Relaxed structures: P63/mmc Zn(0001) on P63/mcm Hf5Al3N(0001)

9 cells of Zn(0001) on 1 of Hf5Al3N(0001), with [2-1-10] along [11-20]; the film is strained by +1.9% and +1.9% in the plane and −4.2% along its normal. The learned potential PET-MAD placed the film on the substrate, for up to three pairs of terminations. DFT then relaxed up to 6 Å on each side of the interface, with the rest of the substrate held and the rest of the film rigid, and the same atoms of each slab alone.

The interface (Al15Hf25N5Zn45), relaxed in r2SCAN+rVV10:
90
Lattice="8.0311 0 0 -4.0155 6.9551 0 0 0 38.4" pbc="T T F"
Hf 4.02 2.319 7.442
Hf -0.008 4.636 7.442
N 4.013 6.953 7.858
Al 2.364 4.09 8.839
Al -0.712 6.954 8.848
Hf 0.888 1.531 8.884
Al -1.649 2.857 8.855
Hf -3.126 5.415 8.881
Hf 2.243 6.953 8.879
Hf 4.014 2.318 10.215
Hf 0.005 4.636 10.214
N 4.015 6.952 10.409
Al 1.622 2.808 11.65
Al -2.392 4.143 11.648
Al 0.771 6.954 11.65
Hf 1.822 0 11.697
Hf -0.909 1.574 11.699
Hf 3.108 5.379 11.698
N 0 0 13.08
Hf 4.016 2.318 13.08
Hf 0 4.637 13.08
Al 3.242 0 14.487
Hf 6.222 0 14.487
Hf 0.904 1.567 14.487
Al -1.621 2.807 14.487
Al 2.395 4.148 14.487
Hf -3.111 5.388 14.487
Hf 4.005 2.324 15.922
Hf 0.011 4.629 15.925
N -4.015 6.954 15.885
Hf 1.847 0.002 17.207
Hf -0.919 1.601 17.205
Hf 3.089 5.352 17.2
Al 4.762 0 17.311
Al 1.639 2.837 17.316
Al -2.38 4.123 17.312
N 0 0 18.619
Hf 4.023 2.326 18.932
Hf 0.005 4.646 18.949
Hf 6.19 0.008 19.762
Hf 0.92 1.586 19.75
Hf 4.931 5.356 19.761
Al 3.214 0.013 20.204
Al -1.605 2.787 20.202
Al 2.421 4.183 20.207
Zn 4.934 1.249 21.938
Zn 2.635 2.068 21.914
Zn 0.558 3.358 21.891
Zn 4.486 3.644 21.94
Zn -1.395 4.802 21.916
Zn 0.83 5.763 21.922
Zn -0.657 1.269 22.145
Zn 3.258 5.758 22.147
Zn -2.592 6.913 22.143
Zn 1.294 2.264 24.233
Zn 4.005 2.303 24.171
Zn -0.013 4.622 24.165
Zn 2.635 4.551 24.248
Zn 5.328 4.677 24.241
Zn 1.379 6.929 24.246
Zn 6.63 2.374 24.253
Zn -1.263 6.943 24.254
Zn 4.006 6.946 24.35
Zn -0.019 1.534 26.442
Zn 2.658 1.534 26.442
Zn 5.335 1.534 26.442
Zn -1.357 3.853 26.442
Zn 1.32 3.853 26.442
Zn 3.997 3.853 26.442
Zn -2.696 6.171 26.442
Zn -0.019 6.171 26.442
Zn 2.658 6.171 26.442
Zn 1.318 2.307 28.671
Zn 3.995 2.307 28.671
Zn 6.672 2.307 28.671
Zn -0.021 4.626 28.671
Zn 2.656 4.626 28.671
Zn 5.333 4.626 28.671
Zn -1.359 6.944 28.671
Zn 1.318 6.944 28.671
Zn 3.995 6.944 28.671
Zn -0.023 1.538 30.989
Zn 2.654 1.538 30.989
Zn 5.331 1.538 30.989
Zn -1.362 3.856 30.989
Zn 1.315 3.856 30.989
Zn 3.992 3.856 30.989
Zn -2.7 6.174 30.989
Zn -0.023 6.174 30.989
Zn 2.654 6.174 30.989

The strained slab of P63/mmc Zn(0001) alone (Zn45), relaxed in r2SCAN+rVV10:
45
Lattice="8.0311 0 0 -4.0155 6.9551 0 0 0 22.4" pbc="T T F"
Zn -0.005 1.547 6.538
Zn 2.672 1.547 6.538
Zn 5.349 1.547 6.538
Zn -1.343 3.865 6.538
Zn 1.334 3.865 6.538
Zn 4.011 3.865 6.538
Zn -2.682 6.184 6.538
Zn -0.005 6.184 6.538
Zn 2.672 6.184 6.538
Zn -1.334 2.314 8.896
Zn 1.343 2.314 8.896
Zn 4.02 2.314 8.896
Zn -2.672 4.633 8.896
Zn 0.004 4.633 8.896
Zn 2.682 4.633 8.896
Zn -4.011 6.951 8.896
Zn -1.334 6.951 8.896
Zn 1.343 6.951 8.896
Zn 0 1.544 11.199
Zn 2.677 1.544 11.199
Zn 5.354 1.544 11.199
Zn -1.338 3.863 11.199
Zn 1.339 3.863 11.199
Zn 4.016 3.863 11.199
Zn -2.677 6.181 11.199
Zn 0 6.181 11.199
Zn 2.677 6.181 11.199
Zn 1.337 2.317 13.428
Zn 4.014 2.317 13.428
Zn 6.691 2.317 13.428
Zn -0.002 4.636 13.428
Zn 2.675 4.636 13.428
Zn 5.352 4.636 13.428
Zn -1.34 6.954 13.428
Zn 1.337 6.954 13.428
Zn 4.014 6.954 13.428
Zn -0.004 1.547 15.746
Zn 2.673 1.547 15.746
Zn 5.35 1.547 15.746
Zn -1.343 3.866 15.746
Zn 1.334 3.866 15.746
Zn 4.011 3.866 15.746
Zn -2.681 6.184 15.746
Zn -0.004 6.184 15.746
Zn 2.673 6.184 15.746

The interface (Al15Hf25N5Zn45), relaxed in r2SCAN+rVV10:
90
Lattice="8.0311 0 0 -4.0155 6.9551 0 0 0 38.4" pbc="T T F"
Al 3.211 0.001 7.179
Al -1.602 2.779 7.192
Al 2.414 4.176 7.197
Hf 6.202 0.002 7.473
Hf 0.917 1.587 7.474
Hf -3.098 5.372 7.475
Hf 4.018 2.315 8.435
Hf 0 4.641 8.436
N -4.015 6.954 8.691
Al 4.757 0.002 9.987
Al 1.638 2.838 9.981
Al -2.377 4.117 9.983
Hf 1.824 0.001 10.118
Hf -0.909 1.579 10.122
Hf 3.105 5.377 10.119
Hf 4.016 2.321 11.441
Hf 0 4.636 11.441
N 0 0.001 11.491
Al 3.242 0 12.884
Hf 6.222 0 12.884
Hf 0.904 1.567 12.884
Al -1.621 2.807 12.884
Al 2.395 4.148 12.884
Hf -3.111 5.388 12.884
N 0 0 14.292
Hf 4.016 2.318 14.292
Hf 0 4.637 14.292
Hf 1.81 0.003 15.7
Hf -0.902 1.572 15.695
Al 5.634 4.141 15.717
Hf 3.108 5.387 15.689
Al 0.769 6.946 15.715
Al 1.631 2.827 15.76
N 4.011 6.949 17.004
Hf 4.039 2.289 17.179
Hf -0.034 4.643 17.186
Al 3.284 0.003 18.545
Hf 0.903 1.564 18.485
Al -1.638 2.845 18.543
Al 2.365 4.098 18.465
Hf 4.908 5.383 18.489
Hf 2.204 6.937 18.478
N -0.001 0.011 19.543
Hf 4.02 2.339 20.031
Hf 0.008 4.648 20.081
Zn 2.738 4.728 21.11
Zn 2.626 0.03 21.196
Zn -1.315 2.3 21.233
Zn 0.005 0.042 21.544
Zn 1.385 2.43 21.493
Zn -2.629 4.595 21.493
Zn 1.254 6.949 21.513
Zn 3.986 2.308 22.623
Zn -0.042 4.617 22.686
Zn 1.421 0.799 23.718
Zn 6.668 0.818 23.749
Zn 3.969 5.345 23.72
Zn 4.024 0.674 24.501
Zn 0.002 2.881 24.5
Zn 5.438 3.15 24.482
Zn 2.576 3.15 24.494
Zn -1.533 5.52 24.491
Zn 1.499 5.516 24.486
Zn 2.663 0.007 26.673
Zn 5.34 0.007 26.673
Zn 8.017 0.007 26.673
Zn 1.324 2.325 26.673
Zn 4.001 2.325 26.673
Zn 6.678 2.325 26.673
Zn -0.014 4.644 26.673
Zn 2.663 4.644 26.673
Zn 5.34 4.644 26.673
Zn 1.322 0.78 28.903
Zn 3.999 0.78 28.903
Zn 6.676 0.78 28.903
Zn -0.016 3.098 28.903
Zn 2.661 3.098 28.903
Zn 5.338 3.098 28.903
Zn -1.355 5.417 28.903
Zn 1.322 5.417 28.903
Zn 3.999 5.417 28.903
Zn 2.658 0.01 31.22
Zn 5.335 0.01 31.22
Zn 8.012 0.01 31.22
Zn 1.32 2.328 31.22
Zn 3.997 2.328 31.22
Zn 6.674 2.328 31.22
Zn -0.019 4.647 31.22
Zn 2.658 4.647 31.22
Zn 5.335 4.647 31.22
